Relaxed structures from a DFT study of EtCpH adsorbed on Rh(211)

They can include metastable forms and reference structures, such as a clean host or a free molecule. Learned potentials proposed many of the starting structures, and made any amorphous part.

A slab (C7H10Rh72), relaxed in rev-vdW-DF2 with the first 36 atoms held:
89
Lattice="10.4379 0 0 -2.0876 10.227 0 0 0 25" pbc="T T F"
Rh 9.394 0.852 6
Rh 7.307 2.557 6
Rh 5.219 4.261 6
Rh 3.131 5.966 6
Rh 1.044 7.67 6
Rh -1.044 9.375 6
Rh 3.479 0 6.778
Rh 1.392 1.704 6.778
Rh -0.696 3.409 6.778
Rh 7.654 5.114 6.778
Rh 5.567 6.818 6.778
Rh 3.479 8.523 6.778
Rh 5.915 0.852 7.556
Rh 3.827 2.557 7.556
Rh 1.74 4.261 7.556
Rh -0.348 5.966 7.556
Rh 8.002 7.67 7.556
Rh 5.915 9.375 7.556
Rh 0 0 8.334
Rh 8.35 1.704 8.334
Rh 6.263 3.409 8.334
Rh 4.175 5.114 8.334
Rh 2.088 6.818 8.334
Rh 0 8.523 8.334
Rh 2.436 0.852 9.112
Rh 0.348 2.557 9.112
Rh 8.698 4.261 9.112
Rh 6.611 5.966 9.112
Rh 4.523 7.67 9.112
Rh 2.436 9.375 9.112
Rh 6.959 0 9.89
Rh 4.871 1.704 9.89
Rh 2.783 3.409 9.89
Rh 0.696 5.114 9.89
Rh -1.392 6.818 9.89
Rh 6.959 8.523 9.89
Rh 9.383 0.839 10.656
Rh 7.295 2.542 10.654
Rh 5.209 4.244 10.656
Rh 3.122 5.952 10.659
Rh 1.03 7.656 10.654
Rh -1.057 9.361 10.652
Rh 1.372 1.685 11.4
Rh 9.726 3.386 11.401
Rh 7.641 5.088 11.398
Rh 5.557 6.799 11.391
Rh 3.463 8.509 11.39
Rh 1.37 10.21 11.396
Rh 5.905 0.858 12.178
Rh 3.809 2.573 12.207
Rh 1.742 4.263 12.199
Rh -0.33 5.951 12.207
Rh 8.01 7.66 12.184
Rh 5.915 9.373 12.176
Rh 8.341 1.701 13.04
Rh 6.256 3.411 13.037
Rh 4.181 5.123 13.024
Rh 2.098 6.824 13.017
Rh 0.002 8.517 13.024
Rh 8.349 10.217 13.04
Rh 2.431 0.825 13.694
Rh 0.32 2.523 13.684
Rh 8.671 4.251 13.694
Rh 6.601 5.96 13.695
Rh 4.519 7.665 13.694
Rh 2.432 9.365 13.694
Rh 4.846 1.653 14.411
Rh 9.003 6.788 14.419
Rh 6.918 8.481 14.417
Rh 4.837 10.182 14.415
Rh 2.754 3.367 14.481
Rh 0.664 5.087 14.484
H 1.292 8.356 15.806
H 3.318 6.216 15.943
C 1.89 3.331 16.491
C 3.105 4.078 16.47
C 0.758 4.269 16.489
C 1.257 5.613 16.498
C 2.776 5.55 16.638
H -0.538 6.796 16.68
H 1.789 2.285 16.787
H 4.061 3.684 16.821
H -0.247 3.976 16.797
C 1.158 8.143 16.883
C 0.501 6.782 17.086
H 0.536 8.946 17.303
H 2.149 8.191 17.36
H 3.059 5.874 17.664
H 0.379 6.593 18.173

A slab (C7H10Rh72), relaxed in rev-vdW-DF2 with the first 36 atoms held:
89
Lattice="10.4379 0 0 -2.0876 10.227 0 0 0 25" pbc="T T F"
Rh 9.394 0.852 6
Rh 7.307 2.557 6
Rh 5.219 4.261 6
Rh 3.131 5.966 6
Rh 1.044 7.67 6
Rh -1.044 9.375 6
Rh 3.479 0 6.778
Rh 1.392 1.704 6.778
Rh -0.696 3.409 6.778
Rh 7.654 5.114 6.778
Rh 5.567 6.818 6.778
Rh 3.479 8.523 6.778
Rh 5.915 0.852 7.556
Rh 3.827 2.557 7.556
Rh 1.74 4.261 7.556
Rh -0.348 5.966 7.556
Rh 8.002 7.67 7.556
Rh 5.915 9.375 7.556
Rh 0 0 8.334
Rh 8.35 1.704 8.334
Rh 6.263 3.409 8.334
Rh 4.175 5.114 8.334
Rh 2.088 6.818 8.334
Rh 0 8.523 8.334
Rh 2.436 0.852 9.112
Rh 0.348 2.557 9.112
Rh 8.698 4.261 9.112
Rh 6.611 5.966 9.112
Rh 4.523 7.67 9.112
Rh 2.436 9.375 9.112
Rh 6.959 0 9.89
Rh 4.871 1.704 9.89
Rh 2.783 3.409 9.89
Rh 0.696 5.114 9.89
Rh -1.392 6.818 9.89
Rh 6.959 8.523 9.89
Rh 9.383 0.839 10.658
Rh 7.291 2.544 10.655
Rh 5.207 4.247 10.653
Rh 3.121 5.953 10.656
Rh 1.033 7.654 10.653
Rh -1.055 9.357 10.655
Rh 1.381 1.685 11.391
Rh 9.725 3.395 11.391
Rh 7.632 5.096 11.399
Rh 5.547 6.798 11.402
Rh 3.464 8.499 11.401
Rh 1.38 10.204 11.396
Rh 5.933 0.838 12.204
Rh 3.834 2.55 12.178
Rh 1.737 4.262 12.174
Rh -0.362 5.974 12.186
Rh 7.985 7.683 12.213
Rh 5.918 9.375 12.201
Rh 0.007 0.009 13.018
Rh 8.357 1.712 13.018
Rh 6.265 3.404 13.037
Rh 4.172 5.104 13.04
Rh 2.078 6.816 13.04
Rh -0.002 8.53 13.028
Rh 2.426 0.846 13.694
Rh 0.344 2.549 13.693
Rh 8.695 4.245 13.692
Rh 6.601 5.941 13.696
Rh 4.495 7.638 13.688
Rh 2.41 9.366 13.697
Rh 4.823 1.67 14.41
Rh 2.745 3.365 14.414
Rh 0.667 5.059 14.412
Rh 9.033 6.768 14.417
Rh 6.938 8.501 14.492
Rh 4.839 10.199 14.475
H 9.62 1.164 15.803
H -0.912 9.223 16.324
C 7.587 0.542 16.424
H 8.632 6.735 16.441
C 9.099 0.532 16.548
C 6.181 8.515 16.53
C 7.389 9.283 16.475
C 5.026 9.426 16.512
H 7.011 1.409 16.756
H 4.031 9.121 16.838
H 6.101 7.481 16.869
C -1.701 8.874 17.016
C 8.909 7.389 17.312
H 9.39 0.928 17.545
H -0.494 7.148 17.587
H -1.537 9.439 17.956
H 8.242 7.052 18.122

A slab (C7H10Rh72), relaxed in rev-vdW-DF2 with the first 36 atoms held:
89
Lattice="10.4379 0 0 -2.0876 10.227 0 0 0 25" pbc="T T F"
Rh 9.394 0.852 6
Rh 7.307 2.557 6
Rh 5.219 4.261 6
Rh 3.131 5.966 6
Rh 1.044 7.67 6
Rh -1.044 9.375 6
Rh 3.479 0 6.778
Rh 1.392 1.704 6.778
Rh -0.696 3.409 6.778
Rh 7.654 5.114 6.778
Rh 5.567 6.818 6.778
Rh 3.479 8.523 6.778
Rh 5.915 0.852 7.556
Rh 3.827 2.557 7.556
Rh 1.74 4.261 7.556
Rh -0.348 5.966 7.556
Rh 8.002 7.67 7.556
Rh 5.915 9.375 7.556
Rh 0 0 8.334
Rh 8.35 1.704 8.334
Rh 6.263 3.409 8.334
Rh 4.175 5.114 8.334
Rh 2.088 6.818 8.334
Rh 0 8.523 8.334
Rh 2.436 0.852 9.112
Rh 0.348 2.557 9.112
Rh 8.698 4.261 9.112
Rh 6.611 5.966 9.112
Rh 4.523 7.67 9.112
Rh 2.436 9.375 9.112
Rh 6.959 0 9.89
Rh 4.871 1.704 9.89
Rh 2.783 3.409 9.89
Rh 0.696 5.114 9.89
Rh -1.392 6.818 9.89
Rh 6.959 8.523 9.89
Rh 9.382 0.837 10.655
Rh 7.296 2.541 10.657
Rh 5.208 4.248 10.658
Rh 3.117 5.951 10.658
Rh 1.032 7.655 10.655
Rh -1.055 9.362 10.656
Rh 1.375 1.683 11.4
Rh 9.729 3.383 11.4
Rh 7.645 5.096 11.39
Rh 5.552 6.804 11.389
Rh 3.456 8.504 11.4
Rh 1.375 10.207 11.4
Rh 5.9 0.865 12.203
Rh 3.827 2.556 12.194
Rh 1.756 4.243 12.207
Rh -0.339 5.957 12.18
Rh 8.003 7.672 12.175
Rh 5.903 9.382 12.184
Rh 8.339 1.707 13.035
Rh 6.27 3.422 13.022
Rh 4.19 5.122 13.022
Rh 2.091 6.803 13.037
Rh -0.004 8.516 13.039
Rh 8.343 10.224 13.041
Rh 2.408 0.829 13.685
Rh 0.325 2.547 13.699
Rh 8.688 4.255 13.695
Rh 6.609 5.961 13.691
Rh 4.524 7.655 13.693
Rh 2.428 9.345 13.695
Rh 0.642 5.078 14.413
Rh 9.01 6.777 14.415
Rh 6.93 8.473 14.416
Rh 4.852 10.17 14.416
Rh 4.836 1.665 14.472
Rh 2.768 3.384 14.477
H 2.242 8.804 16.051
H 2.307 0.751 16.35
C 4.957 2.664 16.372
C 3.852 3.629 16.366
H 5.999 2.962 16.515
H 4.006 4.704 16.478
C 4.433 1.347 16.588
C 2.626 2.931 16.577
H 6.227 0.165 16.755
C 2.942 1.479 16.89
H 1.73 3.4 16.988
C 2.442 9.076 17.108
C 5.211 0.211 17.208
H 3.077 8.285 17.532
H 1.476 9.065 17.635
H 2.775 1.289 17.973
H 5.381 0.453 18.278

A slab (C7H10Rh72), relaxed in rev-vdW-DF2 with the first 36 atoms held:
89
Lattice="10.4379 0 0 -2.0876 10.227 0 0 0 25" pbc="T T F"
Rh 9.394 0.852 6
Rh 7.307 2.557 6
Rh 5.219 4.261 6
Rh 3.131 5.966 6
Rh 1.044 7.67 6
Rh -1.044 9.375 6
Rh 3.479 0 6.778
Rh 1.392 1.704 6.778
Rh -0.696 3.409 6.778
Rh 7.654 5.114 6.778
Rh 5.567 6.818 6.778
Rh 3.479 8.523 6.778
Rh 5.915 0.852 7.556
Rh 3.827 2.557 7.556
Rh 1.74 4.261 7.556
Rh -0.348 5.966 7.556
Rh 8.002 7.67 7.556
Rh 5.915 9.375 7.556
Rh 0 0 8.334
Rh 8.35 1.704 8.334
Rh 6.263 3.409 8.334
Rh 4.175 5.114 8.334
Rh 2.088 6.818 8.334
Rh 0 8.523 8.334
Rh 2.436 0.852 9.112
Rh 0.348 2.557 9.112
Rh 8.698 4.261 9.112
Rh 6.611 5.966 9.112
Rh 4.523 7.67 9.112
Rh 2.436 9.375 9.112
Rh 6.959 0 9.89
Rh 4.871 1.704 9.89
Rh 2.783 3.409 9.89
Rh 0.696 5.114 9.89
Rh -1.392 6.818 9.89
Rh 6.959 8.523 9.89
Rh 9.386 0.839 10.662
Rh 7.296 2.543 10.659
Rh 5.211 4.252 10.657
Rh 3.117 5.954 10.656
Rh 1.03 7.66 10.66
Rh -1.052 9.366 10.658
Rh 1.385 1.676 11.424
Rh 9.733 3.38 11.403
Rh 7.641 5.096 11.391
Rh 5.549 6.801 11.393
Rh 3.454 8.507 11.397
Rh 1.368 10.212 11.41
Rh 5.893 0.863 12.186
Rh 3.821 2.551 12.178
Rh 1.76 4.247 12.196
Rh -0.337 5.955 12.194
Rh 8.005 7.672 12.178
Rh 5.906 9.379 12.176
Rh 8.332 1.704 13.041
Rh 6.252 3.416 13.033
Rh 4.186 5.122 13.031
Rh 2.094 6.813 13.031
Rh -0.002 8.523 13.044
Rh 8.347 10.22 13.035
Rh 0.315 2.555 13.688
Rh 8.671 4.257 13.693
Rh 6.6 5.964 13.695
Rh 4.518 7.664 13.697
Rh 2.439 9.348 13.685
Rh 2.41 0.832 13.821
Rh 0.63 5.099 14.423
Rh 8.992 6.785 14.418
Rh 6.922 8.484 14.415
Rh 4.849 10.176 14.412
Rh 4.835 1.649 14.458
Rh 2.751 3.436 14.46
C 2.398 0.764 15.954
H 0.436 1.845 15.953
H 0.127 9.941 16.207
C 3.75 1.313 16.251
H 3.108 5.771 16.411
C 1.405 1.794 16.497
C 3.588 2.75 16.473
C 2.192 3.098 16.485
H 0.741 4.7 16.498
H 4.494 0.723 16.803
H 4.384 3.392 16.85
C 1.621 4.338 17.119
C 2.597 5.489 17.346
H 1.14 1.537 17.549
H 2.066 6.377 17.717
H 1.13 4.056 18.072
H 3.361 5.218 18.09

A slab (C7H10Rh72), relaxed in rev-vdW-DF2 with the first 36 atoms held:
89
Lattice="10.4379 0 0 -2.0876 10.227 0 0 0 25" pbc="T T F"
Rh 9.394 0.852 6
Rh 7.307 2.557 6
Rh 5.219 4.261 6
Rh 3.131 5.966 6
Rh 1.044 7.67 6
Rh -1.044 9.375 6
Rh 3.479 0 6.778
Rh 1.392 1.704 6.778
Rh -0.696 3.409 6.778
Rh 7.654 5.114 6.778
Rh 5.567 6.818 6.778
Rh 3.479 8.523 6.778
Rh 5.915 0.852 7.556
Rh 3.827 2.557 7.556
Rh 1.74 4.261 7.556
Rh -0.348 5.966 7.556
Rh 8.002 7.67 7.556
Rh 5.915 9.375 7.556
Rh 0 0 8.334
Rh 8.35 1.704 8.334
Rh 6.263 3.409 8.334
Rh 4.175 5.114 8.334
Rh 2.088 6.818 8.334
Rh 0 8.523 8.334
Rh 2.436 0.852 9.112
Rh 0.348 2.557 9.112
Rh 8.698 4.261 9.112
Rh 6.611 5.966 9.112
Rh 4.523 7.67 9.112
Rh 2.436 9.375 9.112
Rh 6.959 0 9.89
Rh 4.871 1.704 9.89
Rh 2.783 3.409 9.89
Rh 0.696 5.114 9.89
Rh -1.392 6.818 9.89
Rh 6.959 8.523 9.89
Rh 9.38 0.837 10.657
Rh 7.294 2.545 10.659
Rh 5.211 4.253 10.656
Rh 3.123 5.952 10.661
Rh 1.033 7.656 10.661
Rh -1.052 9.365 10.658
Rh 1.374 1.685 11.394
Rh 9.718 3.394 11.394
Rh 7.632 5.1 11.409
Rh 5.559 6.791 11.424
Rh 3.47 8.493 11.403
Rh 1.381 10.211 11.388
Rh 5.923 0.842 12.188
Rh 3.83 2.558 12.175
Rh 1.73 4.266 12.175
Rh -0.372 5.981 12.197
Rh 7.994 7.67 12.181
Rh 5.927 9.358 12.219
Rh 0.01 0.004 13.032
Rh 8.357 1.698 13.026
Rh 6.262 3.408 13.04
Rh 4.172 5.106 13.036
Rh 2.072 6.818 13.044
Rh -0.008 8.533 13.033
Rh 2.425 0.847 13.692
Rh 0.344 2.546 13.694
Rh 8.706 4.223 13.678
Rh 4.494 7.663 13.696
Rh 2.409 9.37 13.691
Rh 6.584 5.939 13.811
Rh 4.812 1.673 14.409
Rh 2.748 3.369 14.413
Rh 0.677 5.054 14.411
Rh 9.013 6.752 14.449
Rh 4.814 10.221 14.428
Rh 6.933 8.548 14.478
C 6.596 5.778 15.934
H 4.72 6.981 16.054
H 6.332 4.737 16.154
C 7.992 6.206 16.221
H 7.177 0.516 16.307
C 7.961 7.644 16.438
C 5.707 6.864 16.547
C 6.589 8.114 16.516
H 8.706 5.547 16.726
H -1.644 8.218 16.85
H 4.131 9.3 16.919
C 4.955 9.992 17.145
C 6.27 9.275 17.431
H 7.1 10 17.406
H 5.49 6.602 17.61
H 6.725 0.402 17.984
H 6.235 8.874 18.465
